Relaxed structures: P63/mmc Ti2AlC(0001) on R-3m Sb2Te3(0001)

13 cells of Ti2AlC(0001) on 7 of Sb2Te3(0001), with [2-750] along [41-50]; the film is strained by +2.9% and +2.9% in the plane and −1.4% along its normal. The learned potential PET-MAD placed the film on the substrate, for up to three pairs of terminations. DFT then relaxed up to 6 Å on each side of the interface, with the rest of the substrate held and the rest of the film rigid, and the same atoms of each slab alone.

The interface (26 Al, 26 C, 42 Sb, 63 Te and 52 Ti atoms), relaxed in r2SCAN+rVV10:
209
Lattice="-2.141 11.1251 0 -8.5641 -7.4168 0 0 0 56" pbc="T T F"
Te -6.418 -3.708 7.14
Te -8.559 0 7.14
Te -4.277 0 7.14
Te -10.7 3.709 7.14
Te -6.418 3.709 7.14
Te -2.136 3.709 7.14
Te -4.277 7.417 7.14
Sb -8.56 -2.469 8.831
Sb -4.278 -2.469 8.831
Sb -6.419 1.239 8.831
Sb -2.137 1.239 8.831
Sb -8.56 4.948 8.831
Sb -4.278 4.948 8.831
Sb -2.137 8.656 8.831
Te -8.562 -4.942 10.803
Te -6.421 -1.234 10.803
Te -2.139 -1.234 10.803
Te -8.562 2.474 10.803
Te -4.28 2.474 10.803
Te -6.421 6.183 10.803
Te -2.139 6.183 10.803
Sb -6.423 -3.708 12.771
Sb -8.564 0 12.771
Sb -4.282 0 12.771
Sb 0 0 12.771
Sb -6.423 3.708 12.771
Sb -2.141 3.708 12.771
Sb -4.282 7.417 12.771
Te -8.564 -2.472 14.472
Te -4.282 -2.472 14.472
Te -6.423 1.236 14.472
Te -2.141 1.236 14.472
Te -8.564 4.944 14.472
Te -4.282 4.944 14.472
Te -2.141 8.653 14.472
Te -8.564 -4.945 17.5
Te -6.423 -1.236 17.5
Te -2.141 -1.236 17.5
Te -8.564 2.472 17.5
Te -4.282 2.472 17.5
Te -6.423 6.181 17.5
Te -2.141 6.181 17.5
Sb -6.423 -3.708 19.202
Sb -8.564 0 19.202
Sb -4.282 0 19.202
Sb 0 0 19.202
Sb -6.423 3.708 19.202
Sb -2.141 3.708 19.202
Sb -4.282 7.417 19.202
Te -8.564 -2.472 21.175
Te -4.282 -2.472 21.175
Te -6.423 1.236 21.175
Te -2.141 1.236 21.175
Te -8.564 4.944 21.175
Te -4.282 4.944 21.175
Te -2.141 8.653 21.175
Sb -8.564 -4.945 23.149
Sb -6.423 -1.236 23.149
Sb -2.141 -1.236 23.149
Sb -8.564 2.472 23.149
Sb -4.282 2.472 23.149
Sb -6.423 6.181 23.149
Sb -2.141 6.181 23.149
Te -6.423 -3.708 24.851
Te -8.564 0 24.851
Te -4.282 0 24.851
Te 0 0 24.851
Te -6.423 3.708 24.851
Te -2.141 3.708 24.851
Te -4.282 7.417 24.851
Te -8.564 -2.472 27.879
Te -4.282 -2.472 27.879
Te -6.423 1.236 27.879
Te -2.141 1.236 27.879
Te -8.564 4.944 27.879
Te -4.282 4.944 27.879
Te -2.141 8.653 27.879
Sb -8.564 -4.945 29.581
Sb -6.423 -1.236 29.581
Sb -2.141 -1.236 29.581
Sb -8.564 2.472 29.581
Sb -4.282 2.472 29.581
Sb -6.423 6.181 29.581
Sb -2.141 6.181 29.581
Te -10.698 3.706 31.504
Te -6.433 3.716 31.525
Te -4.262 7.4 31.537
Te -2.145 3.689 31.565
Te -6.415 -3.711 31.808
Te -8.567 0.021 31.793
Te -4.28 -0.008 31.752
Sb -4.281 4.944 33.22
Sb -4.228 -2.457 33.549
Sb -2.118 1.269 33.508
Sb -8.547 4.841 33.55
Sb -2.255 8.672 33.541
Sb -8.555 -2.509 33.568
Sb -6.484 1.29 33.558
Te -6.419 -1.216 35.267
Te -8.505 -5.159 35.478
Te -2.042 -1.034 35.503
Te -8.838 2.469 35.506
Te -4.152 2.62 35.48
Te -6.409 5.933 35.473
Te -2.431 6.297 35.482
Ti -1.525 0.997 37.657
Ti -2.851 3.883 37.721
Ti -5.928 4.129 37.716
Ti -9.097 4.429 37.655
Ti -4.18 6.668 37.723
Ti -2.337 9.262 37.651
Ti -5.145 -4.123 37.8
Ti -8.269 -3.823 37.791
Ti -3.363 -1.582 37.78
Ti -9.568 -1.013 37.791
Ti -4.662 1.267 37.786
Ti -7.751 1.544 37.78
Ti -6.457 -1.288 37.888
C -2.18 11.073 38.732
C -6.798 -4.904 38.811
C -3.16 0.23 38.806
C -9.423 0.809 38.802
C -1.367 2.807 38.79
C -4.469 3.087 38.845
C -7.605 3.379 38.782
C -2.68 5.668 38.847
C -3.99 8.494 38.78
C -4.979 -2.339 38.88
C -8.109 -2.043 38.881
C -6.288 0.52 38.877
C -5.811 5.924 38.851
Ti -8.446 -5.692 39.927
Ti -1.657 -0.81 39.922
Ti -2.98 2.031 39.946
Ti -9.28 2.63 39.92
Ti -7.467 5.158 39.947
Ti -2.512 7.484 39.944
Ti -6.632 -3.117 40.013
Ti -4.788 -0.52 40.01
Ti -7.958 -0.224 40.009
Ti -6.132 2.342 39.973
Ti -1.204 4.598 39.978
Ti -4.321 4.891 39.97
Ti -5.62 7.737 39.977
Al -5.139 -4.141 42.206
Al -8.268 -3.855 42.206
Al -3.327 -1.573 42.206
Al -6.456 -1.288 42.206
Al -9.585 -1.003 42.206
Al -1.515 0.994 42.206
Al -4.644 1.279 42.206
Al -7.774 1.564 42.206
Al -2.833 3.847 42.206
Al -5.962 4.132 42.206
Al -9.091 4.417 42.206
Al -4.15 6.699 42.206
Al -2.339 9.266 42.206
Ti -8.432 -5.662 44.422
Ti -6.62 -3.095 44.422
Ti -1.679 -0.813 44.422
Ti -4.809 -0.528 44.422
Ti -7.938 -0.242 44.422
Ti -2.997 2.04 44.422
Ti -6.126 2.325 44.422
Ti -9.256 2.61 44.422
Ti -1.185 4.607 44.422
Ti -4.315 4.892 44.422
Ti -7.444 5.177 44.422
Ti -2.503 7.46 44.422
Ti -5.632 7.745 44.422
C -6.784 -4.901 45.55
C -4.973 -2.333 45.55
C -8.102 -2.048 45.55
C -3.161 0.234 45.55
C -6.29 0.519 45.55
C -9.419 0.804 45.55
C -1.349 2.801 45.55
C -4.479 3.087 45.55
C -7.608 3.372 45.55
C -2.667 5.654 45.55
C -5.796 5.939 45.55
C -3.984 8.507 45.55
C -2.173 11.074 45.55
Ti -5.137 -4.14 46.689
Ti -8.266 -3.855 46.689
Ti -3.326 -1.573 46.689
Ti -6.455 -1.287 46.689
Ti -9.584 -1.002 46.689
Ti -1.514 0.995 46.689
Ti -4.643 1.28 46.689
Ti -7.772 1.565 46.689
Ti -2.832 3.847 46.689
Ti -5.961 4.133 46.689
Ti -9.09 4.418 46.689
Ti -4.149 6.7 46.689
Ti -2.337 9.267 46.689
Al -8.426 -5.661 48.886
Al -6.614 -3.094 48.886
Al -1.673 -0.812 48.886
Al -4.802 -0.527 48.886
Al -7.931 -0.241 48.886
Al -2.991 2.041 48.886
Al -6.12 2.326 48.886
Al -9.249 2.611 48.886
Al -1.179 4.608 48.886
Al -4.308 4.893 48.886
Al -7.437 5.179 48.886
Al -2.497 7.461 48.886
Al -5.626 7.746 48.886

The strained slab of P63/mmc Ti2AlC(0001) alone (26 Al, 26 C and 52 Ti atoms), relaxed in r2SCAN+rVV10:
104
Lattice="-2.141 11.1251 0 -8.5641 -7.4168 0 0 0 25.6" pbc="T T F"
Ti -5.149 -4.155 7.232
Ti -8.278 -3.87 7.232
Ti -3.337 -1.588 7.232
Ti -6.466 -1.302 7.232
Ti -9.595 -1.017 7.232
Ti -1.525 0.98 7.232
Ti -4.655 1.265 7.232
Ti -7.784 1.55 7.232
Ti -2.843 3.832 7.232
Ti -5.972 4.118 7.232
Ti -9.101 4.403 7.232
Ti -4.161 6.685 7.232
Ti -2.349 9.252 7.232
C -6.796 -4.913 8.279
C -4.984 -2.345 8.279
C -8.113 -2.06 8.279
C -3.172 0.222 8.279
C -6.302 0.507 8.279
C -9.431 0.792 8.279
C -1.361 2.789 8.279
C -4.49 3.074 8.279
C -7.619 3.36 8.279
C -2.678 5.642 8.279
C -5.808 5.927 8.279
C -3.996 8.494 8.279
C -2.184 11.062 8.279
Ti -8.441 -5.675 9.451
Ti -6.63 -3.107 9.451
Ti -1.689 -0.825 9.451
Ti -4.818 -0.54 9.451
Ti -7.947 -0.255 9.451
Ti -3.006 2.027 9.451
Ti -6.136 2.313 9.451
Ti -9.265 2.598 9.451
Ti -1.195 4.595 9.451
Ti -4.324 4.88 9.451
Ti -7.453 5.165 9.451
Ti -2.512 7.447 9.451
Ti -5.641 7.733 9.451
Al -5.145 -4.153 11.679
Al -8.274 -3.867 11.679
Al -3.333 -1.585 11.679
Al -6.462 -1.3 11.679
Al -9.592 -1.015 11.679
Al -1.522 0.982 11.679
Al -4.651 1.267 11.679
Al -7.78 1.552 11.679
Al -2.839 3.835 11.679
Al -5.968 4.12 11.679
Al -9.098 4.405 11.679
Al -4.157 6.687 11.679
Al -2.345 9.254 11.679
Ti -8.438 -5.674 13.895
Ti -6.627 -3.107 13.895
Ti -1.686 -0.825 13.895
Ti -4.815 -0.54 13.895
Ti -7.944 -0.254 13.895
Ti -3.003 2.028 13.895
Ti -6.133 2.313 13.895
Ti -9.262 2.598 13.895
Ti -1.192 4.595 13.895
Ti -4.321 4.88 13.895
Ti -7.45 5.165 13.895
Ti -2.509 7.448 13.895
Ti -5.639 7.733 13.895
C -6.791 -4.913 15.022
C -4.979 -2.345 15.022
C -8.108 -2.06 15.022
C -3.167 0.222 15.022
C -6.296 0.507 15.022
C -9.426 0.792 15.022
C -1.356 2.789 15.022
C -4.485 3.075 15.022
C -7.614 3.36 15.022
C -2.673 5.642 15.022
C -5.802 5.927 15.022
C -3.991 8.494 15.022
C -2.179 11.062 15.022
Ti -5.144 -4.152 16.161
Ti -8.273 -3.867 16.161
Ti -3.332 -1.585 16.161
Ti -6.461 -1.299 16.161
Ti -9.59 -1.014 16.161
Ti -1.52 0.983 16.161
Ti -4.649 1.268 16.161
Ti -7.779 1.553 16.161
Ti -2.838 3.835 16.161
Ti -5.967 4.121 16.161
Ti -9.096 4.406 16.161
Ti -4.155 6.688 16.161
Ti -2.344 9.255 16.161
Al -8.432 -5.673 18.358
Al -6.62 -3.106 18.358
Al -1.679 -0.824 18.358
Al -4.809 -0.539 18.358
Al -7.938 -0.253 18.358
Al -2.997 2.029 18.358
Al -6.126 2.314 18.358
Al -9.255 2.599 18.358
Al -1.185 4.596 18.358
Al -4.314 4.881 18.358
Al -7.444 5.167 18.358
Al -2.503 7.449 18.358
Al -5.632 7.734 18.358

The interface (26 Al, 26 C, 42 Sb, 63 Te and 52 Ti atoms), relaxed in r2SCAN+rVV10:
209
Lattice="-2.141 11.1251 0 -8.5641 -7.4168 0 0 0 56" pbc="T T F"
Te -6.418 -3.708 7.111
Te -8.559 0 7.111
Te -4.277 0 7.111
Te -10.7 3.709 7.111
Te -6.418 3.709 7.111
Te -2.136 3.709 7.111
Te -4.277 7.417 7.111
Sb -8.56 -2.469 8.802
Sb -4.278 -2.469 8.802
Sb -6.419 1.239 8.802
Sb -2.137 1.239 8.802
Sb -8.56 4.948 8.802
Sb -4.278 4.948 8.802
Sb -2.137 8.656 8.802
Te -8.562 -4.942 10.774
Te -6.421 -1.234 10.774
Te -2.139 -1.234 10.774
Te -8.562 2.474 10.774
Te -4.28 2.474 10.774
Te -6.421 6.183 10.774
Te -2.139 6.183 10.774
Sb -6.423 -3.708 12.742
Sb -8.564 0 12.742
Sb -4.282 0 12.742
Sb 0 0 12.742
Sb -6.423 3.708 12.742
Sb -2.141 3.708 12.742
Sb -4.282 7.417 12.742
Te -8.564 -2.472 14.443
Te -4.282 -2.472 14.443
Te -6.423 1.236 14.443
Te -2.141 1.236 14.443
Te -8.564 4.944 14.443
Te -4.282 4.944 14.443
Te -2.141 8.653 14.443
Te -8.564 -4.945 17.472
Te -6.423 -1.236 17.472
Te -2.141 -1.236 17.472
Te -8.564 2.472 17.472
Te -4.282 2.472 17.472
Te -6.423 6.181 17.472
Te -2.141 6.181 17.472
Sb -6.423 -3.708 19.173
Sb -8.564 0 19.173
Sb -4.282 0 19.173
Sb 0 0 19.173
Sb -6.423 3.708 19.173
Sb -2.141 3.708 19.173
Sb -4.282 7.417 19.173
Te -8.564 -2.472 21.147
Te -4.282 -2.472 21.147
Te -6.423 1.236 21.147
Te -2.141 1.236 21.147
Te -8.564 4.944 21.147
Te -4.282 4.944 21.147
Te -2.141 8.653 21.147
Sb -8.564 -4.945 23.121
Sb -6.423 -1.236 23.121
Sb -2.141 -1.236 23.121
Sb -8.564 2.472 23.121
Sb -4.282 2.472 23.121
Sb -6.423 6.181 23.121
Sb -2.141 6.181 23.121
Te -6.423 -3.708 24.822
Te -8.564 0 24.822
Te -4.282 0 24.822
Te 0 0 24.822
Te -6.423 3.708 24.822
Te -2.141 3.708 24.822
Te -4.282 7.417 24.822
Te -8.564 -2.472 27.851
Te -4.282 -2.472 27.851
Te -6.423 1.236 27.851
Te -2.141 1.236 27.851
Te -8.564 4.944 27.851
Te -4.282 4.944 27.851
Te -2.141 8.653 27.851
Sb -8.564 -4.945 29.552
Sb -6.423 -1.236 29.552
Sb -2.141 -1.236 29.552
Sb -8.564 2.472 29.552
Sb -4.282 2.472 29.552
Sb -6.423 6.181 29.552
Sb -2.141 6.181 29.552
Te -4.331 0.047 31.443
Te -6.45 -3.709 31.522
Te -8.514 -0.076 31.511
Te -10.639 3.715 31.464
Te -6.432 3.722 31.632
Te -2.142 3.69 31.591
Te -4.265 7.394 31.555
Sb -4.024 -2.162 33.264
Sb -2.198 8.786 33.347
Sb -8.633 -2.387 33.527
Sb -4.34 4.811 33.524
Sb -8.53 5.108 33.534
Sb -6.439 1.21 33.564
Sb -1.948 -0.264 33.95
Te -4.244 2.345 35.195
Te -8.559 2.544 35.186
Te -6.369 -1.271 35.387
Te -6.421 6.228 35.385
Te -2.17 6.189 35.52
Te -8.648 -4.826 35.63
Te -2.132 -1.559 36.513
Al -4.891 2.441 37.816
Al -7.206 -5.568 37.88
Al -5.449 -3.063 37.904
Al -8.498 -2.917 37.866
Al -6.827 -0.253 37.859
Al -3.956 -0.259 37.922
Al -9.867 -0.011 37.903
Al -1.742 2.044 37.909
Al -8.025 2.544 37.855
Al -2.993 4.829 37.867
Al -6.345 5.146 37.854
Al -4.473 7.235 37.903
Al -2.237 10.498 37.933
Ti -7.054 -3.854 40.048
Ti -2.114 -1.56 39.994
Ti -5.253 -1.287 40.043
Ti -8.369 -1.02 40.017
Ti -0.299 1.023 40.047
Ti -3.426 1.307 40.025
Ti -6.546 1.566 39.984
Ti -9.681 1.841 40.029
Ti -1.603 3.856 40.042
Ti -4.745 4.161 39.984
Ti -7.893 4.415 39.997
Ti -6.089 6.996 40.044
Ti -2.924 6.698 40.051
C -6.395 3.377 41.134
C -8.7 -4.604 41.199
C -3.754 -2.319 41.158
C -6.893 -2.045 41.181
C -1.951 0.235 41.157
C -5.076 0.533 41.158
C -8.196 0.801 41.153
C -3.268 3.105 41.164
C -9.522 3.656 41.166
C -1.448 5.657 41.184
C -4.589 5.946 41.164
C -7.718 6.22 41.174
C -2.778 8.518 41.156
Ti -7.213 -5.668 42.291
Ti -5.407 -3.09 42.292
Ti -8.534 -2.801 42.299
Ti -3.59 -0.519 42.277
Ti -6.723 -0.229 42.278
Ti -9.848 0.05 42.282
Ti -1.791 2.046 42.29
Ti -4.918 2.342 42.266
Ti -8.033 2.611 42.269
Ti -3.109 4.897 42.284
Ti -6.232 5.174 42.271
Ti -4.42 7.757 42.278
Ti -2.612 10.315 42.277
Al -7.055 -3.853 44.539
Al -2.114 -1.571 44.539
Al -5.243 -1.286 44.539
Al -8.372 -1 44.539
Al -0.302 0.996 44.539
Al -3.431 1.282 44.539
Al -6.56 1.567 44.539
Al -9.69 1.852 44.539
Al -1.62 3.849 44.539
Al -4.749 4.134 44.539
Al -7.878 4.42 44.539
Al -2.937 6.702 44.539
Al -6.066 6.987 44.539
Ti -7.217 -5.659 46.76
Ti -5.405 -3.092 46.76
Ti -8.534 -2.807 46.76
Ti -3.593 -0.525 46.76
Ti -6.723 -0.239 46.76
Ti -9.852 0.046 46.76
Ti -1.782 2.043 46.76
Ti -4.911 2.328 46.76
Ti -8.04 2.613 46.76
Ti -3.099 4.895 46.76
Ti -6.228 5.181 46.76
Ti -4.417 7.748 46.76
Ti -2.605 10.315 46.76
C -8.699 -4.613 47.902
C -3.758 -2.331 47.902
C -6.888 -2.046 47.902
C -1.947 0.236 47.902
C -5.076 0.522 47.902
C -8.205 0.807 47.902
C -3.264 3.089 47.902
C -6.394 3.374 47.902
C -9.523 3.66 47.902
C -1.453 5.656 47.902
C -4.582 5.942 47.902
C -7.711 6.227 47.902
C -2.77 8.509 47.902
Ti -7.053 -3.852 48.974
Ti -2.113 -1.57 48.974
Ti -5.242 -1.285 48.974
Ti -8.371 -1 48.974
Ti -0.301 0.997 48.974
Ti -3.43 1.282 48.974
Ti -6.559 1.568 48.974
Ti -9.688 1.853 48.974
Ti -1.619 3.85 48.974
Ti -4.748 4.135 48.974
Ti -7.877 4.42 48.974
Ti -2.936 6.702 48.974
Ti -6.065 6.988 48.974

The strained slab of P63/mmc Ti2AlC(0001) alone (26 Al, 26 C and 52 Ti atoms), relaxed in r2SCAN+rVV10:
104
Lattice="-2.141 11.1251 0 -8.5641 -7.4168 0 0 0 25.6" pbc="T T F"
Al -7.22 -5.661 7.213
Al -5.408 -3.094 7.213
Al -8.537 -2.809 7.213
Al -3.596 -0.527 7.213
Al -6.725 -0.241 7.213
Al -9.855 0.044 7.213
Al -1.784 2.041 7.213
Al -4.914 2.326 7.213
Al -8.043 2.611 7.213
Al -3.102 4.893 7.213
Al -6.231 5.179 7.213
Al -4.42 7.746 7.213
Al -2.608 10.313 7.213
Ti -7.055 -3.852 9.402
Ti -2.114 -1.57 9.402
Ti -5.243 -1.285 9.402
Ti -8.372 -1 9.402
Ti -0.302 0.997 9.402
Ti -3.431 1.282 9.402
Ti -6.561 1.568 9.402
Ti -9.69 1.853 9.402
Ti -1.62 3.85 9.402
Ti -4.749 4.135 9.402
Ti -7.878 4.42 9.402
Ti -2.937 6.702 9.402
Ti -6.067 6.987 9.402
C -8.702 -4.613 10.547
C -3.761 -2.331 10.547
C -6.89 -2.046 10.547
C -1.949 0.236 10.547
C -5.078 0.521 10.547
C -8.208 0.807 10.547
C -3.267 3.089 10.547
C -6.396 3.374 10.547
C -9.525 3.659 10.547
C -1.455 5.656 10.547
C -4.584 5.941 10.547
C -7.714 6.227 10.547
C -2.773 8.509 10.547
Ti -7.219 -5.66 11.657
Ti -5.407 -3.093 11.657
Ti -8.537 -2.807 11.657
Ti -3.596 -0.525 11.657
Ti -6.725 -0.24 11.657
Ti -9.854 0.045 11.657
Ti -1.784 2.042 11.657
Ti -4.913 2.327 11.657
Ti -8.043 2.613 11.657
Ti -3.102 4.895 11.657
Ti -6.231 5.18 11.657
Ti -4.419 7.747 11.657
Ti -2.607 10.315 11.657
Al -7.055 -3.857 13.923
Al -2.115 -1.575 13.923
Al -5.244 -1.29 13.923
Al -8.373 -1.004 13.923
Al -0.303 0.992 13.923
Al -3.432 1.278 13.923
Al -6.561 1.563 13.923
Al -9.691 1.848 13.923
Al -1.62 3.845 13.923
Al -4.75 4.13 13.923
Al -7.879 4.415 13.923
Al -2.938 6.698 13.923
Al -6.067 6.983 13.923
Ti -7.217 -5.663 16.143
Ti -5.406 -3.096 16.143
Ti -8.535 -2.811 16.143
Ti -3.594 -0.529 16.143
Ti -6.723 -0.243 16.143
Ti -9.852 0.042 16.143
Ti -1.782 2.039 16.143
Ti -4.912 2.324 16.143
Ti -8.041 2.609 16.143
Ti -3.1 4.891 16.143
Ti -6.229 5.177 16.143
Ti -4.418 7.744 16.143
Ti -2.606 10.311 16.143
C -8.7 -4.617 17.285
C -3.759 -2.335 17.285
C -6.888 -2.05 17.285
C -1.948 0.232 17.285
C -5.077 0.518 17.285
C -8.206 0.803 17.285
C -3.265 3.085 17.285
C -6.394 3.37 17.285
C -9.524 3.655 17.285
C -1.453 5.652 17.285
C -4.583 5.938 17.285
C -7.712 6.223 17.285
C -2.771 8.505 17.285
Ti -7.054 -3.856 18.358
Ti -2.113 -1.574 18.358
Ti -5.243 -1.289 18.358
Ti -8.372 -1.004 18.358
Ti -0.302 0.993 18.358
Ti -3.431 1.278 18.358
Ti -6.56 1.564 18.358
Ti -9.689 1.849 18.358
Ti -1.619 3.846 18.358
Ti -4.748 4.131 18.358
Ti -7.878 4.416 18.358
Ti -2.937 6.698 18.358
Ti -6.066 6.984 18.358
